Relaxed surfaces of TiPdAu3 (Cm)

Miller indices refer to the conventional cell with roughly a = 9.1 Å, b = 4.0 Å, c = 6.4 Å, beta = 135.0°. A slab's termination, or an adsorbate's site, needn't be the most stable one. Unless it was free, the lattice is the bulk crystal's, which may come from another functional.

A (001) slab (9 Au, 3 Pd and 3 Ti atoms), relaxed in r2SCAN with the first 5 atoms held:
15
Lattice="3.9238 0 0 -1.9619 4.5376 0 0 0 27.5074" pbc="T T F"
Au 1.962 3.67 11.937
Pd 0 1.793 12.882
Ti 1.962 0.049 13.723
Au 1.962 2.761 14.614
Au 0 0.922 15.571
Au 0 3.76 7.367
Pd 1.962 1.811 8.292
Ti 0 0.047 9.104
Au 0 2.724 10.044
Au 1.962 0.888 10.977
Au 0 3.699 16.538
Pd 1.962 1.84 17.443
Ti 0 0.016 18.321
Au 0 2.739 19.268
Au 1.962 0.816 20.074

A (31-1) slab (18 Au, 6 Pd and 6 Ti atoms), relaxed in r2SCAN with the first 10 atoms held:
30
Lattice="4.9888 0 0 -2.3364 7.055 0 0 0 26.3458" pbc="T T F"
Au 4.258 1.271 12.004
Pd 1.889 2.746 11.991
Au -0.632 4.123 11.992
Ti 1.882 5.502 12.023
Au -0.536 6.927 12.035
Ti 2.676 1.209 14.343
Au 2.714 4.034 14.324
Pd 0.346 5.508 14.311
Au -2.175 6.886 14.312
Au 0.257 2.635 14.355
Au 2.528 1.384 7.301
Au -0.028 2.793 7.275
Au 0.079 5.662 7.265
Pd 2.569 4.215 7.431
Ti 2.569 7.009 7.551
Ti 3.421 2.743 9.627
Au 0.926 1.367 9.678
Au 0.991 4.166 9.713
Au -1.505 5.56 9.697
Pd 1.103 7.034 9.668
Au 3.595 2.597 16.637
Au 1.185 6.82 16.622
Pd 1.13 1.227 16.66
Au -1.308 5.401 16.662
Ti 1.131 3.983 16.753
Ti -0.387 6.8 18.788
Pd -0.38 4.025 18.922
Au 2.027 5.393 19.041
Au 4.496 1.127 19.102
Au 2 2.564 19.061

A (11-2) slab (18 Au, 6 Pd and 6 Ti atoms), relaxed in r2SCAN with the first 10 atoms held:
30
Lattice="4.9435 0 0 -2.3139 7.0941 0 0 0 26.4344" pbc="T T F"
Au 1.789 2.682 12.046
Pd -0.712 4.099 12.007
Au 4.188 1.227 12.061
Ti 1.853 5.489 12.082
Au -0.603 6.885 12.099
Pd 2.674 6.846 14.336
Ti 2.609 1.142 14.411
Au 0.154 2.539 14.427
Au 2.631 3.974 14.39
Au 0.232 5.429 14.374
Au 2.551 1.407 7.33
Au 0.026 2.837 7.329
Au 2.551 4.289 7.301
Pd 0.056 5.741 7.469
Ti -2.247 7.092 7.595
Pd 0.842 1.344 9.657
Ti 3.4 2.743 9.655
Au 1.014 7.04 9.731
Au 0.946 4.12 9.764
Au -1.537 5.542 9.768
Au 0.986 1.101 16.718
Pd 3.437 2.51 16.667
Au -1.393 5.281 16.736
Au 1.095 6.749 16.695
Ti 1.061 3.886 16.818
Ti -0.455 6.623 18.887
Pd 1.869 5.209 18.965
Au 1.913 2.384 19.13
Au -0.524 3.819 19.139
Au 4.35 0.894 19.194

A (20-1) slab (9 Au, 3 Pd and 3 Ti atoms), relaxed in r2SCAN with the first 5 atoms held:
15
Lattice="3.9238 0 0 -1.9619 4.5868 0 0 0 27.3538" pbc="T T F"
Au 1.962 3.704 11.887
Au 0 1.79 12.811
Ti 0 4.585 13.719
Au 1.962 2.733 14.581
Pd 0 0.83 15.466
Au 0 3.848 7.395
Au 1.962 1.867 8.207
Ti 0 0.055 9.176
Au 0 2.74 10.065
Pd 1.962 0.844 10.905
Au 0 3.681 16.424
Au 1.962 1.788 17.326
Ti 1.962 4.511 18.306
Au 0 2.704 19.2
Pd 1.962 0.727 19.855
